Relaxed structures: BeZn3Te4

In BeZn3Te4, one Te atom in 16 was replaced by Se, Sb or I. All runs used one cell of 32 atoms, in which the atoms and the lattice relaxed.

BeZn3Te4 (P-43m), relaxed in r2SCAN0:
{"group": "P-43m", "cell": {"a": 5.99}, "sites": [["Be", "1a", 0, 0, 0], ["Te", "4e", 0.2388, 0.2388, 0.7612], ["Zn", "3c", 0, 0.5, 0.5]]}

Se substituting for Te in BeZn3Te4 (P-43m), 1 in 16, relaxed in r2SCAN:
{"group": "R3m", "cell": {"a": 16.898, "c": 10.338}, "sites": [["Be", "3a", 0, 0, 0.4847], ["Be", "9b", 0.0002, 0.5001, 0.5013], ["Se", "3a", 0, 0, 0.2622], ["Te", "9b", 0.0864, 0.1727, 0.9159], ["Te", "9b", 0.1581, 0.079, 0.5766], ["Te", "9b", 0.1667, 0.3334, 0.5939], ["Te", "18c", 0.0887, 0.4149, 0.913], ["Zn", "9b", 0.0791, 0.1582, 0.1717], ["Zn", "9b", 0.1658, 0.0829, 0.8316], ["Zn", "18c", 0.0834, 0.4157, 0.167]]}

Se substituting for Te in BeZn3Te4 (P-43m), 1 in 16, relaxed in PBEsol:
{"group": "R3m", "cell": {"a": 16.76, "c": 10.254}, "sites": [["Be", "3a", 0, 0, 0.4848], ["Be", "9b", 0.0003, 0.5002, 0.5013], ["Se", "3a", 0, 0, 0.2624], ["Te", "9b", 0.0865, 0.1731, 0.9158], ["Te", "9b", 0.1577, 0.0788, 0.5764], ["Te", "9b", 0.1667, 0.3335, 0.5944], ["Te", "18c", 0.0889, 0.4148, 0.9129], ["Zn", "9b", 0.0791, 0.1582, 0.1718], ["Zn", "9b", 0.1657, 0.0829, 0.8316], ["Zn", "18c", 0.0833, 0.4157, 0.167]]}

Se substituting for Te in BeZn3Te4 (P-43m), 1 in 16, relaxed in r2SCAN0:
{"group": "R3m", "cell": {"a": 16.869, "c": 10.319}, "sites": [["Be", "3a", 0, 0, 0.4849], ["Be", "9b", 0.0002, 0.5001, 0.5013], ["Se", "3a", 0, 0, 0.2626], ["Te", "9b", 0.0865, 0.173, 0.9157], ["Te", "9b", 0.1578, 0.0789, 0.5764], ["Te", "9b", 0.1667, 0.3334, 0.5943], ["Te", "18c", 0.0889, 0.4148, 0.9129], ["Zn", "9b", 0.0791, 0.1582, 0.1718], ["Zn", "9b", 0.1658, 0.0829, 0.8316], ["Zn", "18c", 0.0834, 0.4157, 0.167]]}

Sb substituting for Te in BeZn3Te4 (P-43m), 1 in 16, relaxed in r2SCAN:
{"group": "R3m", "cell": {"a": 16.953, "c": 10.39}, "sites": [["Be", "3a", 0, 0, 0.4998], ["Be", "9b", 0.1667, 0.3335, 0.8333], ["Sb", "3a", 0, 0, 0.2652], ["Te", "9b", 0.0002, 0.5001, 0.2605], ["Te", "9b", 0.087, 0.1741, 0.9136], ["Te", "9b", 0.16, 0.08, 0.5806], ["Te", "18c", 0.0869, 0.4134, 0.9121], ["Zn", "9b", 0.0806, 0.1612, 0.1678], ["Zn", "9b", 0.1666, 0.0833, 0.834], ["Zn", "18c", 0.0836, 0.4168, 0.1655]]}

Sb substituting for Te in BeZn3Te4 (P-43m), 1 in 16, relaxed in PBEsol:
{"group": "R3m", "cell": {"a": 16.813, "c": 10.304}, "sites": [["Be", "3a", 0, 0, 0.5011], ["Be", "9b", 0.1667, 0.3335, 0.8333], ["Sb", "3a", 0, 0, 0.2662], ["Te", "9b", 0.0002, 0.5001, 0.261], ["Te", "9b", 0.0872, 0.1744, 0.9135], ["Te", "9b", 0.1597, 0.0798, 0.5804], ["Te", "18c", 0.0871, 0.4133, 0.9118], ["Zn", "9b", 0.0806, 0.1612, 0.1676], ["Zn", "9b", 0.1667, 0.0833, 0.834], ["Zn", "18c", 0.0836, 0.4168, 0.1654]]}

I substituting for Te in BeZn3Te4 (P-43m), 1 in 16, relaxed in r2SCAN:
{"group": "R3m", "cell": {"a": 17.023, "c": 10.503}, "sites": [["Be", "3a", 0, 0, 0.5196], ["Be", "9b", 0.1667, 0.3334, 0.8322], ["I", "3a", 0, 0, 0.2634], ["Te", "9b", 0.0001, 0.5, 0.2625], ["Te", "9b", 0.087, 0.174, 0.9094], ["Te", "9b", 0.1601, 0.0801, 0.5808], ["Te", "18c", 0.0867, 0.412, 0.9145], ["Zn", "9b", 0.0901, 0.1801, 0.158], ["Zn", "9b", 0.1682, 0.0841, 0.8328], ["Zn", "18c", 0.0009, 0.2504, 0.5004]]}

I substituting for Te in BeZn3Te4 (P-43m), 1 in 16, relaxed in PBEsol:
{"group": "R3m", "cell": {"a": 16.881, "c": 10.408}, "sites": [["Be", "3a", 0, 0, 0.0158], ["Be", "9b", 0, 0.5, 0.9991], ["I", "3a", 0, 0, 0.7649], ["Te", "9b", 0.0001, 0.5, 0.7628], ["Te", "9b", 0.0871, 0.1741, 0.4091], ["Te", "9b", 0.1599, 0.0799, 0.0804], ["Te", "18c", 0.0869, 0.4117, 0.4146], ["Zn", "9b", 0.0896, 0.1792, 0.6588], ["Zn", "9b", 0.1682, 0.0841, 0.3326], ["Zn", "18c", 0.0007, 0.2504, 0.0006]]}
